Relaxed structures: Pnma SnS(100) on R-3m Bi2Se3(0001)

5 cells of SnS(100) on 6 of Bi2Se3(0001), with [010] along [1-210]; the film is strained by +4.7% and −2.6% in the plane and −0.3% along its normal. The learned potential PET-MAD placed the film on the substrate, for up to three pairs of terminations. DFT then relaxed up to 6 Å on each side of the interface, with the rest of the substrate held and the rest of the film rigid, and the same atoms of each slab alone.

The interface (36 Bi, 40 S, 54 Se and 40 Sn atoms), relaxed in r2SCAN+rVV10:
170
Lattice="4.1476 0 0 0 21.5513 0 0 0 64" pbc="T T F"
Se 0.008 0.007 7.415
Se 2.082 3.599 7.415
Se 0.008 7.19 7.415
Se 2.082 10.782 7.415
Se 0.008 14.374 7.415
Se 2.082 17.966 7.415
Bi 2.08 1.204 8.954
Bi 0.006 4.795 8.954
Bi 2.08 8.387 8.954
Bi 0.006 11.979 8.954
Bi 2.08 15.571 8.954
Bi 0.006 19.163 8.954
Se 0.005 2.398 10.891
Se 2.079 5.99 10.891
Se 0.005 9.582 10.891
Se 2.079 13.174 10.891
Se 0.005 16.766 10.891
Se 2.079 20.358 10.891
Bi 0 0 12.81
Bi 2.074 3.592 12.81
Bi 0 7.184 12.81
Bi 2.074 10.776 12.81
Bi 0 14.368 12.81
Bi 2.074 17.959 12.81
Se 2.074 1.197 14.369
Se 0 4.789 14.369
Se 2.074 8.381 14.369
Se 0 11.973 14.369
Se 2.074 15.565 14.369
Se 0 19.157 14.369
Se 0 2.395 17.115
Se 2.074 5.987 17.115
Se 0 9.578 17.115
Se 2.074 13.17 17.115
Se 0 16.762 17.115
Se 2.074 20.354 17.115
Bi 0 0 18.674
Bi 2.074 3.592 18.674
Bi 0 7.184 18.674
Bi 2.074 10.776 18.674
Bi 0 14.368 18.674
Bi 2.074 17.959 18.674
Se 2.074 1.197 20.609
Se 0 4.789 20.609
Se 2.074 8.381 20.609
Se 0 11.973 20.609
Se 2.074 15.565 20.609
Se 0 19.157 20.609
Bi 0 2.395 22.545
Bi 2.074 5.987 22.545
Bi 0 9.578 22.545
Bi 2.074 13.17 22.545
Bi 0 16.762 22.545
Bi 2.074 20.354 22.545
Se 0 0 24.104
Se 2.074 3.592 24.104
Se 0 7.184 24.104
Se 2.074 10.776 24.104
Se 0 14.368 24.104
Se 2.074 17.959 24.104
Se 2.074 1.197 26.85
Se 0 4.789 26.85
Se 2.074 8.381 26.85
Se 0 11.973 26.85
Se 2.074 15.565 26.85
Se 0 19.157 26.85
Bi 0 2.395 28.409
Bi 2.074 5.987 28.409
Bi 0 9.578 28.409
Bi 2.074 13.17 28.409
Bi 0 16.762 28.409
Bi 2.074 20.354 28.409
Se 4.147 0.002 30.333
Se 2.073 10.772 30.342
Se 0 14.371 30.329
Se 2.072 17.963 30.336
Se 2.074 3.596 30.352
Se 4.146 7.188 30.369
Bi 2.073 15.556 32.244
Bi 2.072 1.179 32.272
Bi 4.146 4.796 32.279
Bi 2.073 8.395 32.301
Bi 4.145 11.976 32.279
Bi 4.146 19.163 32.26
Se 4.146 2.375 33.824
Se 2.073 5.993 33.847
Se 2.071 13.173 33.833
Se 0.001 16.765 33.798
Se 2.07 20.347 33.836
Se 4.145 9.609 33.859
Sn 4.107 12.026 36.921
Sn 4.106 20.649 36.949
Sn 4.101 3.476 37.006
Sn 4.101 7.679 36.988
Sn 4.098 16.386 37.097
S 2.032 10.307 37.241
S 2.028 1.742 37.258
S 2.026 14.655 37.309
S 2.03 18.932 37.308
S 2.028 5.99 37.382
S 4.103 8.194 39.511
S 4.103 12.465 39.479
S 4.102 21.128 39.488
S 4.102 3.859 39.583
S 4.102 16.816 39.647
Sn 2.029 1.279 39.812
Sn 2.03 9.897 39.81
Sn 2.028 14.159 39.846
Sn 2.028 5.553 39.931
Sn 2.029 18.531 39.886
Sn 4.107 2.252 42.54
Sn 4.107 6.562 42.54
Sn 4.107 10.873 42.54
Sn 4.107 15.183 42.54
Sn 4.107 19.493 42.54
S 2.029 3.921 42.872
S 2.029 8.232 42.872
S 2.029 12.542 42.872
S 2.029 16.852 42.872
S 2.029 21.162 42.872
S 4.106 1.763 45.113
S 4.106 6.073 45.113
S 4.106 10.383 45.113
S 4.106 14.694 45.113
S 4.106 19.004 45.113
Sn 2.032 0.092 45.446
Sn 2.032 4.403 45.446
Sn 2.032 8.713 45.446
Sn 2.032 13.023 45.446
Sn 2.032 17.334 45.446
Sn 4.1 3.366 48.103
Sn 4.1 7.676 48.103
Sn 4.1 11.986 48.103
Sn 4.1 16.296 48.103
Sn 4.1 20.607 48.103
S 2.031 1.698 48.443
S 2.031 6.008 48.443
S 2.031 10.318 48.443
S 2.031 14.629 48.443
S 2.031 18.939 48.443
S 4.102 3.857 50.673
S 4.102 8.167 50.673
S 4.102 12.478 50.673
S 4.102 16.788 50.673
S 4.102 21.098 50.673
Sn 2.027 1.215 51.015
Sn 2.027 5.525 51.015
Sn 2.027 9.835 51.015
Sn 2.027 14.145 51.015
Sn 2.027 18.456 51.015
Sn 4.098 2.17 53.728
Sn 4.098 6.48 53.728
Sn 4.098 10.79 53.728
Sn 4.098 15.101 53.728
Sn 4.098 19.411 53.728
S 2.024 3.864 54.046
S 2.024 8.174 54.046
S 2.024 12.484 54.046
S 2.024 16.794 54.046
S 2.024 21.105 54.046
S 4.105 1.703 56.269
S 4.105 6.013 56.269
S 4.105 10.323 56.269
S 4.105 14.634 56.269
S 4.105 18.944 56.269
Sn 2.03 4.295 56.596
Sn 2.03 8.606 56.596
Sn 2.03 12.916 56.596
Sn 2.03 17.226 56.596
Sn 2.03 21.537 56.596

The strained slab of Pnma SnS(100) alone (40 S and 40 Sn atoms), relaxed in r2SCAN+rVV10:
80
Lattice="4.1476 0 0 0 21.5513 0 0 0 33.6" pbc="T T F"
Sn 4.106 3.451 6.997
Sn 4.107 7.76 6.996
Sn 4.106 12.071 6.994
Sn 4.106 16.381 6.993
Sn 4.106 20.692 6.995
S 2.033 1.744 7.327
S 2.033 6.054 7.325
S 2.033 10.364 7.326
S 2.032 14.675 7.325
S 2.033 18.984 7.325
S 4.107 3.894 9.534
S 4.107 8.205 9.532
S 4.107 12.514 9.53
S 4.107 16.826 9.53
S 4.107 21.136 9.532
Sn 2.034 1.284 9.874
Sn 2.034 5.594 9.872
Sn 2.034 9.905 9.873
Sn 2.034 14.214 9.872
Sn 2.034 18.526 9.872
Sn 4.116 2.241 12.569
Sn 4.116 6.551 12.569
Sn 4.116 10.862 12.569
Sn 4.116 15.172 12.569
Sn 4.116 19.482 12.569
S 2.037 3.91 12.901
S 2.037 8.221 12.901
S 2.037 12.531 12.901
S 2.037 16.841 12.901
S 2.037 21.151 12.901
S 4.114 1.752 15.142
S 4.114 6.062 15.142
S 4.114 10.372 15.142
S 4.114 14.683 15.142
S 4.114 18.993 15.142
Sn 2.041 0.082 15.475
Sn 2.041 4.392 15.475
Sn 2.041 8.702 15.475
Sn 2.041 13.012 15.475
Sn 2.041 17.323 15.475
Sn 4.108 3.355 18.132
Sn 4.108 7.665 18.132
Sn 4.108 11.975 18.132
Sn 4.108 16.285 18.132
Sn 4.108 20.596 18.132
S 2.04 1.687 18.471
S 2.04 5.997 18.471
S 2.04 10.307 18.471
S 2.04 14.618 18.471
S 2.04 18.928 18.471
S 4.11 3.846 20.702
S 4.11 8.156 20.702
S 4.11 12.467 20.702
S 4.11 16.777 20.702
S 4.11 21.087 20.702
Sn 2.036 1.204 21.044
Sn 2.036 5.514 21.044
Sn 2.036 9.824 21.044
Sn 2.036 14.134 21.044
Sn 2.036 18.445 21.044
Sn 4.107 2.159 23.756
Sn 4.107 6.469 23.756
Sn 4.107 10.78 23.756
Sn 4.107 15.09 23.756
Sn 4.107 19.4 23.756
S 2.032 3.853 24.075
S 2.032 8.163 24.075
S 2.032 12.473 24.075
S 2.032 16.784 24.075
S 2.032 21.094 24.075
S 4.113 1.692 26.298
S 4.113 6.002 26.298
S 4.113 10.312 26.298
S 4.113 14.623 26.298
S 4.113 18.933 26.298
Sn 2.038 4.285 26.625
Sn 2.038 8.595 26.625
Sn 2.038 12.905 26.625
Sn 2.038 17.215 26.625
Sn 2.038 21.526 26.625
